Relaxed structures from a DFT study of gaseous Nb(NtBu)Br; name: bromo(tert-butylimido)niobium

They can include metastable forms and fragments. An ion may have rearranged or come apart. Learned potentials proposed many of the starting structures.

The neutral form of Nb(NtBu)Br (1 Br, 4 C, 9 H, 1 N and 1 Nb atoms, triplet), relaxed in ωB97X-D3(BJ):
16
pbc="F F F"
Nb 2.98 -0.371 -0.524
C -0.661 -1.294 0.109
C -0.054 0.113 0.187
C -0.589 0.993 -0.951
C -0.346 0.754 1.549
N 1.384 -0.003 0.035
H -0.255 -1.932 0.909
H -0.423 -1.76 -0.859
H -1.757 -1.25 0.219
H -0.13 1.993 -0.912
H -1.682 1.106 -0.871
H -0.353 0.541 -1.926
H 0.061 0.133 2.362
H -1.433 0.859 1.701
H 0.113 1.753 1.612
Br 3.145 -1.635 -2.64

The cation of Nb(NtBu)Br (1 Br, 4 C, 9 H, 1 N and 1 Nb atoms, charge +1, doublet), relaxed in ωB97X-D3(BJ):
16
pbc="F F F"
Nb 1.599 -1.703 -1.96
C 0.344 -0.312 1.306
C -0.129 0.138 -0.08
C -1.618 -0.156 -0.293
C 0.2 1.611 -0.341
N 0.614 -0.655 -1.069
H 0.139 -1.381 1.466
H -0.194 0.261 2.075
H 1.422 -0.133 1.433
H -2.209 0.423 0.432
H -1.837 -1.224 -0.139
H -1.939 0.135 -1.305
H -0.11 1.914 -1.353
H -0.342 2.237 0.383
H 1.277 1.803 -0.221
Br 2.784 -2.957 -0.333

The anion of Nb(NtBu)Br (1 Br, 4 C, 9 H, 1 N and 1 Nb atoms, charge -1, quartet), relaxed in ωB97X-D3(BJ):
16
pbc="F F F"
Nb -0.423 2.825 1.044
C 0.592 -0.107 -1.491
C 0.131 -0.165 -0.023
C -1.221 -0.898 0.059
C 1.177 -0.932 0.809
N -0.005 1.166 0.491
H 1.55 0.433 -1.558
H 0.719 -1.117 -1.924
H -0.149 0.446 -2.091
H -1.564 -0.929 1.106
H -1.977 -0.35 -0.527
H -1.154 -1.933 -0.325
H 2.143 -0.404 0.766
H 0.86 -0.967 1.863
H 1.317 -1.966 0.442
Br -1.996 4.898 1.358
